Relaxed point defects in Ca2In2O5 (Pnma)

Each is one defect in a periodic cell, named by the atoms that it adds and removes. Nearby atoms may have rearranged, and its site needn't be the most stable one. Unless it was free, the lattice is the bulk crystal's, which may come from another functional.

O in place of one Ca atom (Ca31In32O81, charge -1, atomic moments summing to 0.9 μB), loosely relaxed in r2SCAN:
144
Lattice="11.6937 0 0 5.8468 0 -11.6139 0 15.0496 0" pbc="T T T"
Ca 9.145 1.654 -11.567
In 5.881 0.08 -11.495
Ca 14.983 1.691 -11.55
Ca 9.125 5.874 -11.509
Ca 14.991 5.863 -11.51
In 11.266 11.278 -11.356
In 17.097 11.282 -11.378
O 11.397 2.073 -11.185
O 17.176 2.128 -11.051
O 11.376 5.411 -10.954
O 5.552 5.461 -11.005
O 9.206 11.278 -10.924
O 15.043 11.299 -10.902
O 9.946 7.971 -10.484
O 15.798 7.981 -10.475
O 9.972 14.594 -10.463
O 15.762 14.619 -10.419
O 7.027 8.033 -9.881
O 12.866 7.966 -9.863
O 7.138 14.376 -9.937
O 12.807 14.419 -9.942
O 13.979 2.145 -9.497
O 8.976 2.053 -9.365
O 14.317 5.395 -9.357
O 8.393 5.453 -9.369
O 6.256 11.267 -9.423
O 12.116 11.275 -9.409
Ca 11.685 1.741 -8.969
In 8.315 11.294 -8.988
In 14.171 11.367 -8.956
In 14.407 0.035 -8.835
Ca 12.063 5.844 -8.797
Ca 6.137 5.908 -8.823
In 8.653 0.058 -8.68
In 8.763 7.547 -8.719
In 14.61 7.519 -8.724
Ca 5.517 13.383 -8.711
Ca 5.47 9.208 -8.627
Ca 11.352 9.184 -8.618
Ca 11.244 13.374 -8.633
In 15.01 3.624 -8.512
In 9.107 3.815 -8.421
O 9.103 9.644 -8.079
O 14.902 9.672 -8.09
O 9.059 12.931 -8.052
O 14.971 13.042 -8.076
O 11.202 3.81 -7.986
O 5.258 4.013 -7.957
O 5.329 0.526 -7.735
O 4.192 1.281 -7.718
O 10.524 7.077 -7.577
O 4.666 7.175 -7.559
O 10.56 0.371 -7.546
O 7.61 7.102 -6.958
O 13.456 7.055 -6.954
O 13.549 0.405 -6.922
O 7.794 0.361 -6.756
O 14.171 3.736 -6.52
O 8.313 3.76 -6.479
O 12.027 9.616 -6.458
O 6.189 9.657 -6.476
O 12.051 12.92 -6.483
O 6.152 13.009 -6.477
In 6.224 3.705 -6.164
In 12.132 3.779 -6.088
Ca 8.436 9.196 -5.917
Ca 14.289 9.164 -5.927
Ca 8.498 13.37 -5.887
Ca 14.294 13.38 -5.901
Ca 3.345 5.806 -5.802
In 5.867 7.535 -5.811
In 11.701 7.512 -5.811
In 11.738 15.033 -5.826
In 5.997 0.04 -5.686
Ca 9.222 1.7 -5.694
Ca 9.106 5.866 -5.715
Ca 3.203 1.718 -5.56
In 5.436 11.321 -5.585
In 11.29 11.281 -5.55
O 5.582 5.415 -5.184
O 11.359 5.419 -5.151
O 5.528 2.095 -5.11
O 11.472 2.092 -5.147
O 3.375 11.275 -5.13
O 9.234 11.259 -5.1
O 4.128 7.995 -4.664
O 9.953 7.991 -4.666
O 4.133 14.634 -4.739
O 10.029 14.571 -4.619
O 7.043 7.988 -4.054
O 12.882 7.994 -4.059
O 12.927 14.597 -4.077
O 7.067 14.55 -3.956
O 2.632 5.42 -3.609
O 8.479 5.435 -3.552
O 6.301 11.273 -3.639
O 12.139 11.291 -3.603
O 8.511 2.098 -3.535
O 2.623 2.117 -3.428
In 2.502 11.254 -3.187
In 8.353 11.281 -3.163
Ca 6.226 5.854 -3.038
Ca 12.075 5.865 -3.005
Ca 6.256 1.681 -2.93
Ca 12.063 1.658 -2.941
In 2.946 7.514 -2.931
In 8.784 7.532 -2.898
In 2.947 15.025 -2.904
In 8.833 15.037 -2.884
Ca 5.509 9.187 -2.828
Ca 11.339 9.192 -2.838
Ca 5.493 13.34 -2.831
Ca 11.396 13.408 -2.774
In 9.261 3.784 -2.664
In 3.39 3.816 -2.612
O 3.268 9.618 -2.26
O 3.238 12.924 -2.289
O 9.144 12.915 -2.257
O 5.453 3.79 -2.223
O 11.312 3.785 -2.225
O 9.09 9.628 -2.231
O 4.71 0.383 -1.824
O 4.692 7.044 -1.777
O 10.546 7.086 -1.782
O 10.554 0.424 -1.722
O 1.76 0.426 -1.15
O 1.773 7.072 -1.168
O 7.631 0.428 -1.143
O 7.613 7.064 -1.141
O 2.52 3.791 -0.675
O 8.38 3.79 -0.732
O 6.161 9.613 -0.655
O 12.023 9.639 -0.684
O 6.194 12.885 -0.717
O 11.983 12.964 -0.62
In 6.335 3.798 -0.278
In 0.453 3.769 -0.237
Ca 2.579 9.192 -0.103
Ca 8.405 9.198 -0.068
Ca 2.568 13.387 -0.085
Ca 8.447 13.384 -0.122
In 5.843 14.988 -0.057
In 0.015 7.546 -0.025
In 5.852 7.508 -0.013

O in place of one In atom (Ca32In31O81, charge +1), loosely relaxed in r2SCAN:
144
Lattice="11.6937 0 0 5.8468 0 -11.6139 0 15.0496 0" pbc="T T T"
In 5.872 0.006 -11.602
In 5.87 7.517 -11.602
In 11.702 15.03 -11.612
Ca 9.123 1.673 -11.52
Ca 15.008 1.675 -11.539
Ca 9.122 5.849 -11.52
Ca 15.006 5.847 -11.537
In 17.104 11.287 -11.375
In 11.271 11.286 -11.344
O 5.566 2.082 -10.954
O 11.372 2.068 -10.98
O 5.565 5.439 -10.953
O 11.37 5.455 -10.98
O 9.207 11.286 -10.931
O 15.047 11.287 -10.912
O 9.962 7.985 -10.457
O 15.826 8.011 -10.451
O 9.963 14.587 -10.456
O 15.828 14.562 -10.449
O 7.052 8.009 -9.871
O 12.9 8.045 -9.888
O 12.9 14.527 -9.887
O 7.053 14.566 -9.87
O 14.279 2.048 -9.412
O 8.456 2.125 -9.357
O 8.455 5.398 -9.356
O 14.279 5.475 -9.41
O 6.277 11.288 -9.426
O 12.136 11.286 -9.4
In 8.338 11.288 -8.989
In 14.196 11.288 -8.955
Ca 12.075 1.605 -8.828
Ca 12.073 5.918 -8.827
In 8.756 0.03 -8.715
Ca 6.191 1.797 -8.715
Ca 6.188 5.726 -8.715
In 8.755 7.495 -8.717
In 14.637 7.537 -8.721
Ca 5.514 9.205 -8.666
Ca 5.517 13.371 -8.664
In 14.636 15.037 -8.721
Ca 11.331 9.199 -8.614
Ca 11.331 13.375 -8.612
In 9.391 3.761 -8.543
In 14.904 3.761 -8.477
O 11.498 3.761 -8.32
O 5.233 3.761 -8.139
O 9.071 9.621 -8.076
O 9.071 12.954 -8.076
O 14.971 9.63 -8.045
O 14.973 12.944 -8.046
O 10.5 0.438 -7.559
O 10.498 7.087 -7.558
O 4.644 0.538 -7.507
O 4.644 6.986 -7.504
O 13.414 0.397 -6.994
O 13.414 7.126 -6.995
O 7.557 0.486 -6.94
O 7.554 7.039 -6.941
O 13.962 3.76 -6.571
O 9.368 3.763 -6.488
O 6.17 9.641 -6.476
O 12.002 9.634 -6.452
O 6.17 12.936 -6.473
O 12.004 12.939 -6.452
In 11.775 3.761 -6.209
In 5.827 7.597 -5.855
Ca 8.442 9.197 -5.932
Ca 14.251 9.172 -5.896
Ca 8.442 13.379 -5.931
Ca 14.251 13.403 -5.897
In 5.828 14.984 -5.855
Ca 3.114 1.741 -5.762
Ca 3.114 5.778 -5.763
In 11.674 7.535 -5.799
In 11.674 15.036 -5.799
Ca 9.118 1.699 -5.7
Ca 9.118 5.827 -5.701
O 5.878 3.743 -5.608
In 5.393 11.288 -5.563
In 11.25 11.288 -5.535
O 11.436 2.041 -5.142
O 11.435 5.48 -5.142
O 3.345 11.287 -5.115
O 9.184 11.287 -5.125
O 5.347 2.595 -5.049
O 5.33 4.885 -5.04
O 4.098 7.836 -4.706
O 4.1 14.734 -4.706
O 9.943 8.032 -4.641
O 9.943 14.542 -4.641
O 6.966 7.859 -4.065
O 12.897 8.007 -4.067
O 12.898 14.566 -4.067
O 6.967 14.713 -4.064
O 6.273 11.287 -3.626
O 12.112 11.286 -3.59
O 2.631 2.101 -3.528
O 8.457 2.102 -3.527
O 2.631 5.423 -3.527
O 8.455 5.419 -3.528
In 2.479 11.286 -3.162
In 8.335 11.288 -3.178
Ca 12.069 1.697 -2.992
Ca 12.068 5.826 -2.993
In 2.935 0.017 -2.913
In 8.78 0.009 -2.912
Ca 6.238 1.688 -2.904
Ca 6.234 5.831 -2.91
In 2.932 7.507 -2.912
In 8.78 7.513 -2.913
Ca 5.517 9.183 -2.799
Ca 11.34 9.179 -2.81
Ca 5.517 13.391 -2.799
Ca 11.341 13.394 -2.81
In 3.394 3.761 -2.64
In 9.218 3.761 -2.633
O 3.266 9.618 -2.295
O 9.056 9.616 -2.271
O 3.266 12.955 -2.294
O 9.059 12.957 -2.269
O 11.267 3.762 -2.175
O 5.437 3.76 -2.133
O 4.687 0.428 -1.76
O 10.53 0.45 -1.75
O 4.686 7.092 -1.763
O 10.528 7.07 -1.75
O 1.765 0.442 -1.153
O 7.593 0.466 -1.162
O 1.762 7.08 -1.152
O 7.592 7.056 -1.164
O 2.502 3.761 -0.695
O 8.348 3.762 -0.683
O 6.173 9.638 -0.661
O 12.019 9.626 -0.656
O 6.173 12.935 -0.66
O 12.02 12.948 -0.656
In 0.45 3.761 -0.226
In 6.303 3.763 -0.175
Ca 2.586 9.19 -0.11
Ca 8.426 9.197 -0.092
Ca 2.585 13.383 -0.109
Ca 8.426 13.378 -0.091
In 5.854 7.543 -0.002

O in place of one In atom (Ca32In31O81, charge -1), loosely relaxed in r2SCAN:
144
Lattice="11.6937 0 0 5.8468 0 -11.6139 0 15.0496 0" pbc="T T T"
In 5.896 0.009 -11.601
Ca 9.155 1.706 -11.581
Ca 9.132 5.848 -11.567
In 5.87 7.534 -11.607
In 11.714 15.029 -11.61
Ca 15.045 1.661 -11.546
Ca 15.021 5.865 -11.54
In 11.261 11.289 -11.363
In 17.102 11.317 -11.37
O 5.597 2.093 -10.972
O 5.582 5.449 -10.984
O 11.386 2.059 -10.949
O 11.364 5.46 -10.949
O 9.202 11.295 -10.934
O 15.041 11.28 -10.921
O 9.951 7.993 -10.476
O 15.814 8.012 -10.46
O 9.979 14.576 -10.457
O 15.829 14.568 -10.479
O 7.05 8.06 -9.885
O 12.886 8.057 -9.882
O 7.083 14.522 -9.892
O 12.905 14.507 -9.878
O 8.452 2.14 -9.405
O 14.278 2.058 -9.437
O 8.436 5.401 -9.389
O 14.268 5.478 -9.425
O 6.26 11.303 -9.418
O 12.12 11.288 -9.414
In 8.321 11.311 -8.994
In 14.181 11.293 -8.966
Ca 12.094 1.6 -8.812
Ca 12.075 5.938 -8.814
In 8.757 0.05 -8.73
Ca 6.18 1.851 -8.699
Ca 6.166 5.708 -8.721
In 8.739 7.494 -8.739
In 14.626 7.542 -8.722
Ca 5.498 9.212 -8.68
In 14.647 15.04 -8.733
In 9.388 3.769 -8.577
Ca 11.309 9.198 -8.634
Ca 5.526 13.428 -8.628
Ca 11.314 13.388 -8.629
In 14.924 3.765 -8.492
O 11.492 3.769 -8.348
O 5.227 3.782 -8.164
O 9.059 9.634 -8.095
O 14.976 12.933 -8.058
O 9.068 12.958 -8.064
O 14.957 9.636 -8.05
O 10.512 0.448 -7.569
O 4.696 0.471 -7.579
O 10.484 7.095 -7.567
O 4.664 7.02 -7.528
O 13.447 0.415 -6.988
O 13.424 7.114 -6.98
O 7.582 0.508 -6.943
O 7.549 7.052 -6.941
O 13.919 3.769 -6.603
O 9.38 3.771 -6.515
O 11.977 9.646 -6.47
O 6.183 9.684 -6.489
O 12.021 12.943 -6.478
O 6.17 12.977 -6.451
In 11.754 3.778 -6.227
Ca 8.46 9.208 -5.952
In 5.819 7.657 -5.873
Ca 14.23 9.166 -5.899
Ca 8.418 13.42 -5.92
Ca 14.27 13.422 -5.91
In 5.835 0.038 -5.818
Ca 3.158 5.741 -5.771
In 11.67 7.543 -5.804
In 11.692 15.041 -5.81
Ca 9.123 1.705 -5.699
Ca 3.117 1.792 -5.744
Ca 9.103 5.838 -5.713
In 5.388 11.328 -5.566
In 11.252 11.311 -5.547
O 11.443 2.053 -5.155
O 11.411 5.491 -5.143
O 3.339 11.28 -5.131
O 9.184 11.298 -5.133
O 5.94 3.513 -5.008
O 5.32 2.186 -4.94
O 4.921 4.479 -4.655
O 4.09 7.864 -4.724
O 9.919 8.023 -4.654
O 4.107 14.66 -4.699
O 9.966 14.539 -4.65
O 6.943 7.838 -4.071
O 12.876 8.055 -4.071
O 12.906 14.573 -4.075
O 7.023 14.652 -4.062
O 6.265 11.276 -3.626
O 12.111 11.293 -3.603
O 2.601 2.124 -3.526
O 8.514 2.088 -3.51
O 8.445 5.414 -3.537
O 2.571 5.469 -3.543
In 2.481 11.292 -3.175
In 8.325 11.305 -3.187
Ca 12.073 1.71 -2.996
Ca 6.198 5.769 -2.963
Ca 12.056 5.837 -2.991
In 2.951 0.035 -2.93
Ca 6.283 1.721 -2.878
In 2.92 7.522 -2.925
In 8.754 7.506 -2.918
In 8.799 15.042 -2.909
In 3.485 3.806 -2.774
Ca 5.511 9.163 -2.806
Ca 11.311 9.19 -2.816
Ca 5.507 13.415 -2.827
Ca 11.364 13.41 -2.818
In 9.215 3.772 -2.621
O 3.27 9.629 -2.293
O 9.024 9.618 -2.288
O 9.095 12.937 -2.256
O 3.264 12.952 -2.294
O 11.261 3.774 -2.178
O 5.459 3.739 -2.019
O 4.712 0.433 -1.769
O 10.559 0.443 -1.761
O 4.69 7.067 -1.787
O 10.524 7.091 -1.764
O 1.792 0.441 -1.154
O 7.6 7.057 -1.15
O 7.628 0.448 -1.139
O 1.768 7.113 -1.149
O 2.527 3.782 -0.778
O 8.376 3.764 -0.659
O 6.164 9.634 -0.669
O 11.998 9.65 -0.666
O 0.347 12.947 -0.674
O 6.179 12.928 -0.682
In 0.494 3.769 -0.247
In 6.337 3.766 -0.103
Ca 2.573 9.193 -0.107
Ca 8.416 9.189 -0.098
Ca 2.599 13.409 -0.112
Ca 8.426 13.385 -0.09
In 5.849 7.533 -0.006

O in place of one In atom (Ca32In31O81, charge -3), loosely relaxed in r2SCAN:
144
Lattice="11.6937 0 0 5.8468 0 -11.6139 0 15.0496 0" pbc="T T T"
Ca 15.023 5.87 -11.579
In 5.882 7.533 -11.587
In 5.882 15.042 -11.592
Ca 9.123 1.64 -11.537
Ca 15.031 1.632 -11.506
Ca 9.123 5.857 -11.525
In 11.232 11.284 -11.375
In 17.084 11.285 -11.361
O 11.359 2.074 -10.991
O 5.577 5.448 -10.954
O 11.372 5.432 -11.013
O 5.595 2.05 -10.905
O 9.189 11.275 -10.892
O 15.029 11.274 -10.912
O 9.942 7.954 -10.491
O 15.801 8.019 -10.479
O 15.803 14.542 -10.493
O 9.961 14.601 -10.483
O 7.054 8.044 -9.876
O 12.856 8.061 -9.891
O 7.087 14.454 -9.913
O 12.864 14.532 -9.868
O 14.239 5.487 -9.468
O 14.244 2.046 -9.413
O 8.424 2.12 -9.378
O 8.428 5.384 -9.362
O 6.241 11.272 -9.412
O 12.098 11.285 -9.427
In 8.291 11.296 -8.955
In 14.152 11.268 -8.972
Ca 12.054 5.922 -8.864
Ca 12.061 1.598 -8.846
In 8.737 0.02 -8.721
In 8.739 7.491 -8.712
In 14.602 7.538 -8.742
In 14.615 15.016 -8.73
Ca 6.157 1.844 -8.558
In 9.371 3.747 -8.553
Ca 6.153 5.711 -8.649
Ca 5.493 9.164 -8.617
Ca 11.295 9.193 -8.631
Ca 5.497 13.406 -8.636
Ca 11.311 13.379 -8.625
In 14.861 3.782 -8.507
O 11.478 3.765 -8.35
O 5.166 3.787 -8.221
O 9.058 9.635 -8.068
O 14.924 9.626 -8.062
O 9.086 12.942 -8.066
O 14.926 12.908 -8.068
O 4.676 0.357 -7.64
O 10.513 0.443 -7.58
O 4.646 7.103 -7.587
O 10.528 7.121 -7.634
O 7.579 0.432 -6.966
O 13.457 0.408 -6.958
O 7.561 7.114 -6.96
O 13.413 7.083 -6.981
O 13.917 3.801 -6.587
O 9.38 3.719 -6.5
O 11.974 9.627 -6.477
O 6.144 9.656 -6.45
O 6.184 12.921 -6.491
O 11.973 12.931 -6.466
In 11.714 3.775 -6.22
Ca 14.2 9.147 -5.909
Ca 8.399 9.169 -5.909
Ca 8.399 13.415 -5.901
Ca 14.224 13.369 -5.92
In 11.691 0.011 -5.81
Ca 3.22 1.838 -5.772
Ca 3.185 5.754 -5.78
In 11.612 7.485 -5.816
In 5.791 7.568 -5.817
In 5.764 15.02 -5.791
Ca 9.069 1.664 -5.696
Ca 8.793 5.685 -5.597
In 5.357 11.319 -5.555
In 11.225 11.273 -5.548
O 5.324 1.871 -5.151
O 11.421 2.057 -5.13
O 6.669 4.847 -5.101
O 5.368 5.535 -5.129
O 11.326 5.469 -5.133
O 3.298 11.242 -5.137
O 9.166 11.297 -5.121
O 4.08 8.066 -4.656
O 9.973 8.131 -4.61
O 4.129 14.245 -4.602
O 9.969 14.561 -4.64
O 7.061 7.938 -4.073
O 12.869 7.964 -4.071
O 7.084 14.533 -4.072
O 12.895 14.567 -4.059
O 2.578 5.4 -3.561
O 6.261 11.26 -3.619
O 12.125 11.293 -3.616
O 2.641 2.079 -3.533
O 8.48 2.08 -3.51
O 8.697 5.475 -3.308
Ca 6.172 1.781 -3.178
In 2.5 11.288 -3.172
In 8.32 11.298 -3.177
Ca 6.326 5.77 -3.053
Ca 12.107 1.655 -2.993
Ca 12.015 5.841 -3.003
In 2.929 7.496 -2.926
In 8.814 7.583 -2.878
Ca 5.482 9.145 -2.858
In 2.978 15.008 -2.944
In 8.772 15.037 -2.882
Ca 11.372 9.192 -2.816
Ca 5.515 13.381 -2.835
Ca 11.347 13.395 -2.821
In 9.278 3.689 -2.582
In 3.378 3.763 -2.648
O 3.232 9.621 -2.255
O 5.418 3.769 -2.164
O 9.097 9.676 -2.221
O 3.255 12.899 -2.192
O 9.106 12.925 -2.24
O 11.327 3.728 -2.129
O 4.733 0.454 -1.82
O 10.555 0.464 -1.755
O 4.712 7.045 -1.821
O 10.58 7.14 -1.734
O 1.785 0.418 -1.167
O 7.668 0.397 -1.085
O 1.787 7.081 -1.141
O 7.635 7.126 -1.121
O 8.367 3.729 -0.652
O 2.521 3.751 -0.687
O 0.342 9.649 -0.653
O 6.132 9.638 -0.689
O 6.168 12.925 -0.665
O 12.002 12.928 -0.67
In 0.474 3.739 -0.161
In 6.301 3.741 -0.23
Ca 2.575 9.188 -0.094
Ca 8.392 9.195 -0.082
Ca 2.562 13.368 -0.071
Ca 8.411 13.366 -0.087
In 5.841 7.528 -0.045
In 5.86 15.042 -0.043

O in place of one In atom (Ca32In31O81, charge -5), loosely relaxed in r2SCAN:
144
Lattice="11.6937 0 0 5.8468 0 -11.6139 0 15.0496 0" pbc="T T T"
Ca 15.436 1.225 -11.553
Ca 9.199 1.731 -11.602
Ca 15.023 5.802 -11.609
In 11.693 15.047 -11.609
Ca 9.134 5.897 -11.515
In 17.135 11.286 -11.454
In 11.151 11.338 -11.361
O 11.416 5.407 -11.004
O 5.564 5.526 -10.964
O 11.374 2.134 -10.948
O 15.069 11.221 -10.923
O 9.143 11.33 -10.902
O 9.837 14.695 -10.564
O 16.79 2.733 -10.483
O 9.92 7.97 -10.489
O 15.774 7.997 -10.442
O 15.622 14.243 -10.151
O 7.014 7.953 -9.838
O 12.84 7.996 -9.833
O 12.732 14.563 -9.809
Ca 6.066 0.828 -9.636
O 8.299 1.946 -9.46
O 14.345 5.374 -9.451
O 6.17 11.147 -9.474
O 14.269 1.938 -9.397
O 8.458 5.4 -9.372
O 12.139 11.277 -9.449
O 7.31 13.738 -9.433
In 14.183 11.179 -8.969
In 8.227 11.617 -9.006
In 15.313 3.604 -8.889
Ca 12.074 1.673 -8.825
Ca 12.076 5.819 -8.828
Ca 6.209 5.885 -8.796
In 14.618 7.488 -8.707
In 8.75 7.557 -8.699
Ca 11.233 9.245 -8.673
In 9.082 3.627 -8.56
Ca 5.512 9.157 -8.564
Ca 5.268 13.129 -8.574
In 8.875 14.934 -8.632
In 14.51 14.934 -8.602
Ca 11.489 13.317 -8.448
O 8.933 9.737 -8.165
O 11.157 3.75 -8.091
O 14.93 9.572 -7.971
O 5.35 4.031 -7.873
O 9.4 12.823 -7.821
O 14.734 12.766 -7.824
O 4.735 0.341 -7.67
O 10.537 7.128 -7.638
O 10.587 0.507 -7.548
O 4.69 7.082 -7.528
O 13.44 6.989 -6.979
O 7.727 0.332 -6.878
O 13.424 0.405 -6.873
O 7.616 7.093 -6.914
O 14.157 3.743 -6.762
O 8.371 3.779 -6.578
O 11.942 9.648 -6.53
O 6.155 9.625 -6.37
O 6.15 12.859 -6.441
O 12.03 12.982 -6.298
In 12.159 3.78 -6.195
In 6.334 3.743 -6.1
Ca 8.424 9.236 -5.956
Ca 3.326 1.736 -5.918
Ca 3.34 5.736 -5.872
In 11.696 7.536 -5.868
In 5.878 15.036 -5.921
Ca 9.149 1.693 -5.764
Ca 8.398 13.361 -5.839
In 11.666 0.023 -5.689
Ca 9.118 5.812 -5.663
In 5.844 7.515 -5.749
Ca 14.195 9.322 -5.734
Ca 14.219 13.321 -5.674
In 11.206 11.309 -5.526
In 5.385 11.27 -5.418
O 5.513 2.078 -5.313
O 11.396 2.193 -5.166
O 11.386 5.427 -5.247
O 5.599 5.402 -5.091
O 9.17 11.268 -5.037
O 3.391 11.308 -4.846
O 9.925 7.959 -4.702
O 4.119 14.661 -4.728
O 9.829 14.712 -4.715
O 4.097 8.057 -4.639
O 12.85 7.969 -4.086
O 6.955 14.546 -4.062
O 7.004 7.923 -3.979
O 12.821 14.713 -3.942
O 8.139 2.231 -3.788
O 2.807 2.281 -3.772
O 12.207 11.014 -3.766
O 2.609 5.478 -3.641
O 8.61 5.315 -3.452
O 6.377 11.298 -3.519
Ca 6.047 1.737 -3.165
Ca 12.027 5.896 -3.056
In 8.449 11.415 -3.057
In 3.028 0.128 -2.984
In 8.66 0.125 -2.977
Ca 12.266 1.912 -3.024
Ca 6.308 5.803 -2.944
In 8.792 7.493 -2.916
In 2.922 7.56 -2.905
Ca 5.466 9.228 -2.783
Ca 11.335 9.173 -2.818
Ca 5.469 13.385 -2.786
In 2.242 11.441 -2.734
In 9.319 3.437 -2.607
In 3.355 3.875 -2.636
O 10.225 1.32 -2.178
O 5.4 3.776 -2.161
O 9.084 9.65 -2.242
O 3.2 9.671 -2.162
O 3.275 13.12 -2.221
O 9.226 13.096 -2.157
O 11.379 3.907 -2.144
Ca 11.446 14.138 -2.056
O 4.809 0.492 -1.794
O 4.702 7.053 -1.782
O 10.528 7.099 -1.776
O 1.915 0.842 -1.425
O 1.764 7.052 -1.172
O 0.781 12.271 -1.174
O 7.621 7.087 -1.127
O 7.697 0.353 -1.049
O 8.4 3.724 -0.713
O 2.481 3.843 -0.682
O 6.18 12.918 -0.662
O 11.967 9.523 -0.643
O 6.129 9.647 -0.608
In 6.394 3.717 -0.251
In 0.418 3.78 -0.166
Ca 8.412 9.161 -0.096
Ca 2.087 13.813 -0.075
In -0.001 7.524 0
In 5.848 7.526 -0.001
Ca 2.512 9.253 -0.003
Ca 8.36 13.331 0
O 11.668 14.956 -0.035

O in place of one In atom (Ca32In31O81, charge -2, atomic moments summing to 0.9 μB), loosely relaxed in r2SCAN:
144
Lattice="11.6937 0 0 5.8468 0 -11.6139 0 15.0496 0" pbc="T T T"
Ca 15.011 5.868 -11.563
In 5.869 7.527 -11.601
In 5.881 15.04 -11.59
Ca 9.12 1.635 -11.534
Ca 15.031 1.641 -11.523
Ca 9.121 5.849 -11.528
In 11.235 11.29 -11.367
In 17.084 11.288 -11.363
O 11.352 2.071 -10.974
O 5.566 5.443 -10.959
O 11.369 5.437 -11
O 5.589 2.061 -10.911
O 9.185 11.271 -10.905
O 15.024 11.273 -10.922
O 9.935 7.959 -10.481
O 15.794 8.011 -10.487
O 9.964 14.592 -10.472
O 15.808 14.555 -10.481
O 7.047 8.051 -9.885
O 12.858 8.058 -9.887
O 7.09 14.469 -9.909
O 12.873 14.527 -9.871
O 14.247 5.49 -9.451
O 8.427 2.121 -9.376
O 14.253 2.054 -9.425
O 8.43 5.386 -9.364
O 6.241 11.28 -9.413
O 12.097 11.278 -9.418
In 8.293 11.299 -8.964
In 14.157 11.28 -8.976
Ca 12.071 1.59 -8.838
Ca 12.058 5.925 -8.848
In 8.743 0.02 -8.715
Ca 6.155 5.706 -8.682
In 8.73 7.495 -8.719
In 14.607 7.547 -8.743
In 14.624 15.025 -8.727
Ca 6.162 1.849 -8.587
In 9.385 3.746 -8.568
Ca 5.487 9.185 -8.638
Ca 11.293 9.194 -8.62
Ca 5.507 13.42 -8.62
Ca 11.305 13.38 -8.627
In 14.876 3.779 -8.508
O 11.494 3.761 -8.341
O 5.177 3.794 -8.173
O 9.049 9.626 -8.074
O 14.925 9.628 -8.064
O 9.079 12.94 -8.06
O 14.943 12.915 -8.069
O 4.678 0.394 -7.611
O 10.52 0.438 -7.576
O 4.653 7.082 -7.573
O 10.499 7.088 -7.598
O 7.587 0.448 -6.956
O 13.466 0.42 -6.956
O 13.41 7.106 -6.987
O 7.559 7.083 -6.94
O 13.938 3.805 -6.581
O 9.382 3.741 -6.512
O 11.965 9.628 -6.461
O 6.144 9.675 -6.46
O 11.998 12.934 -6.477
O 6.182 12.954 -6.478
In 11.754 3.765 -6.218
Ca 8.41 9.195 -5.92
Ca 14.211 9.166 -5.911
Ca 8.4 13.428 -5.898
Ca 14.247 13.387 -5.922
In 5.793 0.025 -5.778
In 11.699 0.001 -5.807
Ca 3.24 1.839 -5.772
Ca 3.152 5.793 -5.787
In 11.636 7.508 -5.811
In 5.806 7.615 -5.844
Ca 9.086 1.679 -5.696
Ca 8.994 5.765 -5.669
In 5.368 11.346 -5.556
In 11.233 11.297 -5.549
O 5.36 1.96 -5.099
O 11.419 2.054 -5.135
O 6.509 4.585 -5.115
O 5.446 5.458 -5.085
O 11.366 5.467 -5.136
O 3.312 11.245 -5.132
O 9.173 11.296 -5.124
O 4.062 7.931 -4.709
O 9.936 8.065 -4.645
O 4.153 14.3 -4.602
O 9.982 14.547 -4.633
O 6.998 7.901 -4.063
O 12.866 7.966 -4.065
O 7.082 14.544 -4.067
O 12.903 14.551 -4.064
O 2.626 5.391 -3.559
O 6.259 11.262 -3.616
O 12.113 11.284 -3.61
O 2.623 2.071 -3.543
O 8.494 2.087 -3.511
O 8.562 5.449 -3.436
In 2.486 11.294 -3.174
In 8.318 11.307 -3.18
Ca 6.199 1.753 -3.1
Ca 12.09 1.654 -2.996
Ca 12.051 5.83 -3
Ca 6.284 5.797 -2.915
In 2.927 7.495 -2.926
In 8.79 7.555 -2.904
In 2.969 15.012 -2.94
In 8.781 15.037 -2.89
Ca 5.485 9.165 -2.836
Ca 11.349 9.186 -2.821
Ca 5.514 13.388 -2.832
Ca 11.35 13.396 -2.815
In 3.378 3.729 -2.642
In 9.253 3.73 -2.61
O 3.233 9.61 -2.286
O 9.07 9.648 -2.256
O 3.261 12.901 -2.206
O 9.107 12.924 -2.237
O 11.3 3.741 -2.148
O 5.415 3.768 -2.137
O 4.715 0.458 -1.798
O 4.697 7.072 -1.796
O 10.549 7.096 -1.757
O 10.548 0.455 -1.748
O 1.776 0.419 -1.166
O 1.77 7.067 -1.154
O 7.65 0.416 -1.103
O 7.605 7.088 -1.147
O 2.509 3.747 -0.69
O 8.358 3.751 -0.67
O 6.139 9.639 -0.682
O 12.013 9.638 -0.663
O 6.173 12.925 -0.663
O 12.01 12.927 -0.667
In 0.46 3.742 -0.185
In 6.303 3.736 -0.196
Ca 2.566 9.188 -0.103
Ca 8.396 9.199 -0.097
Ca 2.564 13.374 -0.078
Ca 8.416 13.378 -0.088
In 5.839 7.54 -0.02
In 5.859 15.035 -0.031
